Relaxed surfaces of ZnSi2PN5 (Cmc21)

Miller indices refer to the conventional cell with roughly a = 2.9 Å, b = 10.0 Å, c = 13.4 Å. A slab's termination, or an adsorbate's site, needn't be the most stable one. Unless it was free, the lattice is the bulk crystal's, which may come from another functional.

A (110) slab (40 N, 8 P, 16 Si and 8 Zn atoms), relaxed in r2SCAN:
72
Lattice="5.1806 0 0 0 13.1799 0 0 0 25.509" pbc="T T F"
N 3.557 7.537 6.866
N 0.967 6.58 7.464
Si 5.012 7.772 7.491
Si 2.578 6.728 7.912
N 3.204 5.033 8.029
N 2.068 9.969 8.302
N 3.373 2.4 8.511
Zn 3.197 11.379 8.505
P 2.579 3.718 8.554
Zn 5.157 5.221 8.557
N 5.063 11.498 8.8
N 4.98 8.795 8.919
P 0.794 10.088 9.147
N 1.094 3.652 9.276
Si 0.507 12.929 9.33
N 2.152 13.108 9.306
Si 3.101 1.294 9.749
N 2.728 7.223 9.659
Si 4.26 7.807 10.14
N 4.63 0.681 10.302
N 0.079 6.394 10.37
Si 1.734 6.475 10.838
P 1.51 3.559 10.919
N 1.017 10.114 10.868
N 2.344 2.138 11.127
N 2.413 4.871 11.111
Zn 2.237 11.575 11.239
Zn 4.273 5.11 11.556
N 4.085 8.735 11.633
N 4.084 11.477 11.627
P 4.927 10.128 11.897
Si 4.72 13.064 11.882
N 0.238 3.518 11.98
N 1.206 12.98 12.288
N 1.858 7.243 12.433
Si 2.184 1.2 12.583
Si 3.409 7.79 12.926
N 3.735 0.653 13.076
N 4.387 6.39 13.221
N 0.174 10.108 13.529
P 0.665 3.538 13.612
Si 0.872 6.474 13.627
N 1.508 2.145 13.876
N 1.508 4.887 13.882
Zn 1.319 11.7 13.953
Zn 3.355 4.985 14.27
N 3.248 8.728 14.382
N 3.179 11.461 14.398
N 4.576 3.524 14.641
P 4.082 10.149 14.59
Si 3.858 13.065 14.67
N 0.333 12.984 15.139
N 0.963 7.271 15.207
Si 1.332 1.217 15.369
N 2.865 0.633 15.849
Si 2.491 7.884 15.76
Si 5.085 6.339 16.179
N 3.441 6.518 16.203
N 4.498 10.242 16.233
P 4.798 3.498 16.362
N 0.612 2.205 16.59
N 0.53 4.908 16.709
Zn 2.396 4.789 17.004
N 2.219 8.99 16.998
P 3.014 10.307 16.955
Zn 0.435 11.811 16.952
N 3.525 3.379 17.207
N 2.388 11.623 17.48
Si 3.014 0.139 17.597
Si 0.581 1.182 18.018
N 4.626 13.17 18.045
N 2.036 0.947 18.643

A (100) slab (80 N, 16 P, 32 Si and 16 Zn atoms), relaxed in r2SCAN:
144
Lattice="9.9558 0 0 0 13.1799 0 0 0 23.9837" pbc="T T F"
N 8.042 6.085 6.217
N 1.914 12.675 6.217
N 3.844 1.542 6.678
N 6.112 8.132 6.678
N 0.873 5.838 6.926
N 9.083 12.428 6.926
Zn 5.946 1.609 6.99
N 4.135 4.207 7.007
Si 9.298 5.367 7.007
Si 6.761 6.581 7.042
Zn 4.01 8.199 6.99
N 5.821 10.797 7.007
Si 0.658 11.957 7.007
Si 3.195 13.171 7.042
N 6.862 3.179 7.246
N 3.093 9.769 7.246
P 3.378 2.918 7.308
P 6.577 9.508 7.308
N 6.625 0.118 8.177
Si 8.381 0.069 8.188
N 8.915 1.726 8.237
Si 1.575 6.659 8.188
N 3.331 6.707 8.177
N 1.041 8.316 8.237
Si 4.323 5.315 8.288
Si 5.633 11.905 8.288
P 7.934 3.048 8.359
N 8.967 4.384 8.403
N 5.949 5.928 8.383
P 2.022 9.638 8.359
N 0.989 10.974 8.403
N 4.007 12.518 8.383
N 2.281 2.968 8.52
N 7.675 9.558 8.52
Zn 0.776 1.726 8.617
Zn 9.18 8.316 8.617
N 1.68 0.213 9.711
N 8.276 6.802 9.711
Si 3.41 0.133 9.832
Zn 6.079 1.47 9.758
N 4.14 1.719 9.778
N 4.061 4.457 9.838
Si 9.325 5.38 9.777
N 0.988 5.957 9.772
Si 6.545 6.723 9.832
Zn 3.877 8.06 9.758
N 5.816 8.309 9.778
N 5.894 11.047 9.838
Si 0.631 11.969 9.777
N 8.967 12.546 9.772
P 3.234 3.037 9.924
N 7.24 3.064 9.938
P 6.722 9.627 9.924
N 2.716 9.654 9.938
Si 8.406 0.136 11.215
N 6.68 0.196 11.25
N 9.117 1.731 11.249
P 8.195 3.05 11.25
Si 1.55 6.726 11.215
N 3.276 6.786 11.25
N 0.839 8.321 11.249
P 1.76 9.64 11.25
Zn 1.073 1.503 11.328
N 2.332 3.059 11.297
N 9.055 4.471 11.261
Si 4.32 5.41 11.273
N 5.952 5.967 11.282
Zn 8.882 8.093 11.328
N 7.624 9.649 11.297
N 0.9 11.061 11.261
Si 5.635 12 11.273
N 4.004 12.557 11.282
N 1.702 0.196 12.734
Zn 6.051 1.503 12.655
N 4.139 1.731 12.735
P 3.217 3.05 12.734
N 7.31 3.059 12.687
N 4.077 4.471 12.723
Si 9.298 5.41 12.711
N 0.974 5.967 12.702
N 8.254 6.786 12.734
Zn 3.904 8.093 12.655
N 5.817 8.321 12.735
N 2.646 9.649 12.687
P 6.738 9.64 12.734
N 5.878 11.061 12.723
Si 0.658 12 12.711
N 8.982 12.557 12.702
Si 3.428 0.136 12.768
Si 6.528 6.726 12.768
N 2.262 3.064 14.046
N 7.694 9.654 14.046
P 8.212 3.037 14.059
N 9.039 4.457 14.146
P 1.744 9.627 14.059
N 0.917 11.047 14.146
Si 8.388 0.133 14.151
Zn 1.101 1.47 14.226
N 9.118 1.719 14.206
Si 4.347 5.38 14.207
N 5.966 5.957 14.211
Si 1.567 6.723 14.151
Zn 8.855 8.06 14.226
N 0.838 8.309 14.206
Si 5.609 11.969 14.207
N 3.99 12.546 14.211
N 6.658 0.213 14.272
N 3.298 6.802 14.272
Zn 5.754 1.726 15.367
Zn 4.202 8.316 15.367
N 7.259 2.968 15.463
N 2.697 9.558 15.463
P 2.956 3.048 15.625
N 3.989 4.384 15.58
N 0.971 5.928 15.601
P 7 9.638 15.625
N 5.967 10.974 15.58
N 8.985 12.518 15.601
N 3.937 1.726 15.746
Si 9.301 5.315 15.695
N 6.019 8.316 15.746
Si 0.655 11.905 15.695
N 1.647 0.118 15.806
Si 3.403 0.069 15.796
Si 6.553 6.659 15.796
N 8.309 6.707 15.806
P 8.356 2.918 16.676
N 1.884 3.179 16.738
P 1.599 9.508 16.676
N 8.071 9.769 16.738
Si 1.783 6.581 16.942
Si 8.173 13.171 16.942
Zn 0.968 1.609 16.994
N 9.113 4.207 16.977
Si 4.32 5.367 16.977
Zn 8.988 8.199 16.994
N 0.843 10.797 16.977
Si 5.636 11.957 16.977
N 5.851 5.838 17.058
N 4.105 12.428 17.058
N 8.822 1.542 17.306
N 1.134 8.132 17.306
N 3.064 6.085 17.766
N 6.892 12.675 17.766

A (111) slab (40 N, 8 P, 16 Si and 8 Zn atoms), relaxed in r2SCAN with the first 29 atoms held:
72
Lattice="5.1806 0 0 0.7948 13.4652 0 0 0 24.4415" pbc="T T F"
N 2.655 6.06 10.196
P 0.562 9.006 10.196
N 4.88 10.352 10.224
N 2.301 0.789 10.515
P 1.44 2.198 10.556
N 5.196 5.074 10.738
Si 4.223 6.495 10.749
Si 5.515 11.879 10.73
N 2.302 3.442 11.07
Si 1.667 5.044 11.218
N 1.986 11.714 11.182
N 0.174 1.917 11.65
Zn 4.16 3.53 11.635
Si 2.959 13.02 11.742
N 1.033 8.623 11.78
N 4.527 12.4 12.074
N 4.087 7.134 12.368
Zn 2.228 10.094 12.44
N 1.86 5.495 12.895
P 4.948 8.442 12.895
N 4.085 9.787 12.923
N 1.506 0.224 13.213
P 0.645 1.634 13.255
N 4.401 4.509 13.437
Si 3.428 5.93 13.448
Si 4.72 11.314 13.429
N 1.507 2.877 13.769
Si 0.873 4.48 13.917
N 1.191 11.149 13.881
Zn 3.257 8.667 6.902
N 5.262 8.571 7.075
N 0.7 11.109 7.204
N 3.41 6.829 7.526
P 1.218 9.627 7.488
N 0.835 5.781 7.914
N 3.281 1.526 7.962
Si 5.008 7.116 7.973
N 3.126 4.195 8.141
Si 1.253 12.302 8.18
P 2.489 2.795 8.295
Si 2.432 5.811 8.413
N 2.869 12.424 8.363
Zn 5.058 4.296 8.736
Si 3.033 0.195 8.977
N 1.004 2.597 8.993
N 1.769 9.324 9.102
N 5.375 12.965 9.356
Zn 3.074 10.732 9.608
N 4.921 7.692 9.695
Zn 3.352 2.933 14.22
N 4.58 1.427 14.3
Si 2.169 12.449 14.445
N 5.267 8.114 14.572
N 2.995 6.726 14.818
N 3.721 11.791 14.78
Zn 1.276 9.514 15.368
P 3.913 7.824 15.64
N 1.131 4.996 15.691
N 3.182 9.248 15.849
P 4.877 1.051 15.943
N 1.432 13.166 15.873
Si 2.814 5.666 16.197
Si 3.837 10.819 16.307
Si 5.22 3.918 16.431
N 3.553 4.101 16.453
N 0.608 2.356 16.571
N 3.622 0.835 16.829
Zn 2.498 2.284 16.813
N 5.449 10.636 16.761
N 3.87 6.868 17
Si 1.38 11.811 16.982
N 2.874 11.476 17.508
